Relaxed structures: Ti3Pt4Si4

One point defect at a time was put into Ti3Pt4Si4: Si vacancy (next to 2 Pt, 1 Si and 6 Ti); Pt vacancy; Pt interstitial. The perfect cell has 33 atoms. Its lattice was held, and the atoms relaxed.

A neutral Si vacancy (next to 2 Pt, 1 Si and 6 Ti) in Ti3Pt4Si4 (C2/m), 33-atom cell, relaxed in r2SCAN:
32
Lattice="-1.9457 -3.3848 -6.3208 1.9457 3.3848 -6.3208 7.7828 -6.7695 0" pbc="T T T"
Ti 3.958 -3.287 -11.194
Pt 5.843 -5.313 -10.484
Pt 1.954 -1.384 -10.446
Si 7.768 -6.737 -9.933
Si 5.859 -3.336 -9.083
Si 1.985 -3.398 -9.036
Pt 7.761 -4.745 -8.461
Pt 0.004 -1.971 -8.509
Pt 3.926 -1.991 -8.467
Pt 3.916 -4.804 -8.395
Ti 5.823 -6.765 -7.757
Ti 1.968 0.022 -7.767
Si 3.896 -7.81 -6.321
Si 7.764 -5.562 -6.321
Ti 5.275 -4.099 -6.321
Ti 2.009 -3.476 -6.321
Si 0.018 -1.22 -6.321
Si 3.932 -1.154 -6.321
Si 3.936 1.273 -6.321
Ti 2.002 3.32 -6.321
Ti 5.823 -6.765 -4.885
Ti 1.968 0.022 -4.875
Pt 3.916 -4.804 -4.246
Pt 7.761 -4.745 -4.181
Pt 3.926 -1.991 -4.174
Pt 0.004 -1.971 -4.133
Si 1.985 -3.398 -3.606
Si 5.859 -3.336 -3.559
Si 7.768 -6.737 -2.709
Pt 5.843 -5.313 -2.158
Pt 1.954 -1.384 -2.196
Ti 3.958 -3.287 -1.448

A neutral Si vacancy (next to 2 Pt, 1 Si and 6 Ti) in Ti3Pt4Si4 (C2/m), 33-atom cell, relaxed in PBEsol:
32
Lattice="-1.9349 -3.3686 -6.3097 1.9349 3.3686 -6.3097 7.7392 -6.737 0" pbc="T T T"
Ti 3.927 -3.266 -11.175
Pt 5.807 -5.293 -10.468
Pt 1.942 -1.376 -10.425
Si 7.723 -6.703 -9.9
Si 5.823 -3.324 -9.072
Si 1.977 -3.389 -9.029
Pt 0.005 -1.969 -8.501
Pt 3.902 -1.991 -8.453
Pt 3.898 -4.783 -8.365
Pt 7.72 -4.72 -8.445
Ti 5.791 -6.741 -7.741
Ti 1.956 0.015 -7.746
Si 3.863 -7.743 -6.31
Si 7.72 -5.545 -6.31
Ti 5.288 -4.038 -6.31
Ti -1.88 -3.41 -6.31
Ti 1.987 -3.438 -6.31
Si 0.018 -1.233 -6.31
Si 3.922 -1.154 -6.31
Si 3.901 1.269 -6.31
Ti 5.791 -6.741 -4.879
Ti 1.956 0.015 -4.873
Pt 3.898 -4.783 -4.254
Pt 7.72 -4.72 -4.174
Pt 3.902 -1.991 -4.166
Pt 0.005 -1.969 -4.119
Si 1.977 -3.389 -3.59
Si 5.823 -3.324 -3.548
Si 7.723 -6.703 -2.719
Pt 5.807 -5.293 -2.152
Pt 1.942 -1.376 -2.194
Ti 3.927 -3.266 -1.445

A neutral Pt vacancy in Ti3Pt4Si4 (C2/m), 33-atom cell, relaxed in r2SCAN:
32
Lattice="-1.9457 -3.3848 -6.3208 1.9457 3.3848 -6.3208 7.7828 -6.7695 0" pbc="T T T"
Ti 3.915 -3.37 -11.158
Pt 5.796 -5.359 -10.468
Pt 1.962 -1.412 -10.438
Si -0.006 -0.011 -9.961
Si 2.028 -3.469 -8.971
Si 5.771 -3.449 -9.007
Pt 7.763 -4.79 -8.507
Pt 3.906 -2.095 -8.484
Pt 0.011 -2.003 -8.508
Ti 5.789 -6.69 -7.818
Ti 1.94 -0.019 -7.786
Si 3.899 -5.389 -6.487
Si 3.899 -7.909 -6.336
Si 7.791 -5.558 -6.327
Ti 1.976 -3.451 -6.297
Ti 5.821 -3.418 -6.284
Ti 9.714 -3.407 -6.348
Si -0.029 -1.206 -6.34
Si 3.901 -1.243 -6.322
Si 3.895 1.189 -6.3
Ti 5.796 -6.731 -4.851
Ti 1.96 -0.024 -4.851
Pt 3.897 -4.801 -4.17
Pt 7.76 -4.767 -4.166
Pt 0.003 -1.985 -4.165
Pt 3.928 -1.989 -4.103
Si 1.958 -3.413 -3.588
Si 5.836 -3.281 -3.52
Si 7.773 -6.763 -2.718
Pt 5.814 -5.365 -2.181
Pt 1.946 -1.42 -2.157
Ti 3.949 -3.318 -1.479

A neutral Pt vacancy in Ti3Pt4Si4 (C2/m), 33-atom cell, relaxed in PBEsol:
32
Lattice="-1.9349 -3.3686 -6.3097 1.9349 3.3686 -6.3097 7.7392 -6.737 0" pbc="T T T"
Ti 3.894 -3.333 -11.159
Pt 5.772 -5.348 -10.465
Pt 1.952 -1.418 -10.408
Si -0.008 -0.022 -9.929
Si 2.033 -3.486 -8.951
Si 5.73 -3.451 -9.007
Pt 7.72 -4.77 -8.498
Pt 3.888 -2.097 -8.47
Pt 0.014 -2.009 -8.497
Ti 5.764 -6.664 -7.793
Ti 1.926 -0.027 -7.763
Si 3.882 -5.318 -6.506
Si 3.875 -7.861 -6.329
Si 7.749 -5.53 -6.316
Ti 1.945 -3.399 -6.275
Ti 9.654 -3.384 -6.337
Ti 5.819 -3.335 -6.258
Si -0.033 -1.218 -6.329
Si 3.888 -1.239 -6.313
Si 3.865 1.191 -6.289
Ti 5.76 -6.699 -4.862
Ti 1.95 -0.024 -4.851
Pt 3.888 -4.782 -4.169
Pt 7.703 -4.741 -4.156
Pt 0.003 -1.992 -4.157
Pt 3.898 -1.996 -4.108
Si 1.95 -3.41 -3.566
Si 5.804 -3.24 -3.45
Si 7.725 -6.733 -2.738
Pt 5.773 -5.355 -2.173
Pt 1.928 -1.413 -2.159
Ti 3.922 -3.295 -1.462

A neutral Pt interstitial in Ti3Pt4Si4 (C2/m), 33-atom cell, relaxed in r2SCAN:
34
Lattice="-1.9457 -3.3848 -6.3208 1.9457 3.3848 -6.3208 7.7828 -6.7695 0" pbc="T T T"
Ti 3.909 -3.375 -11.09
Pt 5.847 -5.341 -10.528
Pt 1.956 -1.406 -10.434
Si 7.778 -6.736 -9.889
Si 1.928 -3.387 -8.977
Si 5.863 -3.378 -9.037
Pt 3.911 -4.765 -8.519
Pt 7.81 -4.726 -8.49
Pt -0.023 -1.972 -8.472
Pt 3.908 -1.988 -8.498
Ti 5.785 -6.695 -7.757
Ti 1.982 -0.135 -7.828
Ti 5.792 -9.261 -6.446
Si 3.693 -7.85 -6.335
Si 3.854 -5.474 -6.324
Si 7.504 -5.499 -6.34
Ti 2.041 -3.333 -6.301
Ti 5.748 -3.306 -6.341
Si 3.926 -1.232 -6.316
Si 0.13 -1.115 -6.325
Si 4.221 1.156 -6.307
Pt 1.995 1.922 -6.155
Ti 5.768 -6.725 -4.907
Ti 2.012 -0.219 -4.747
Pt 7.784 -4.733 -4.172
Pt -0.033 -1.984 -4.189
Pt 3.9 -4.756 -4.136
Pt 3.906 -1.99 -4.124
Si 1.931 -3.362 -3.613
Si 5.862 -3.372 -3.633
Si 7.774 -6.733 -2.832
Pt 5.842 -5.328 -2.159
Pt 1.886 -1.387 -2.136
Ti 3.901 -3.365 -1.553

A neutral Pt interstitial in Ti3Pt4Si4 (C2/m), 33-atom cell, relaxed in PBEsol:
34
Lattice="-1.9349 -3.3686 -6.3097 1.9349 3.3686 -6.3097 7.7392 -6.737 0" pbc="T T T"
Ti 3.89 -3.363 -11.067
Pt 5.816 -5.321 -10.5
Pt 1.929 -1.397 -10.429
Si 7.737 -6.698 -9.854
Si 1.914 -3.37 -8.972
Si 5.834 -3.368 -9.025
Pt 3.886 -4.74 -8.506
Pt 7.782 -4.699 -8.461
Pt -0.023 -1.963 -8.453
Pt 3.887 -1.985 -8.489
Ti 1.979 -0.152 -7.821
Ti 5.745 -6.664 -7.745
Ti 5.756 -9.222 -6.425
Si 3.672 -7.812 -6.321
Si 7.43 -5.46 -6.321
Si 3.824 -5.442 -6.312
Ti 2.03 -3.307 -6.29
Ti 5.711 -3.29 -6.327
Si 3.906 -1.225 -6.307
Si 0.128 -1.1 -6.311
Si 4.223 1.158 -6.297
Pt 1.981 1.902 -6.183
Ti 5.732 -6.689 -4.892
Ti 2 -0.216 -4.744
Pt 7.76 -4.709 -4.167
Pt -0.031 -1.978 -4.182
Pt 3.875 -4.73 -4.124
Pt 3.887 -1.985 -4.116
Si 5.833 -3.362 -3.62
Si 1.917 -3.346 -3.602
Si 7.733 -6.699 -2.826
Pt 5.807 -5.306 -2.157
Pt 1.875 -1.375 -2.129
Ti 3.882 -3.356 -1.553
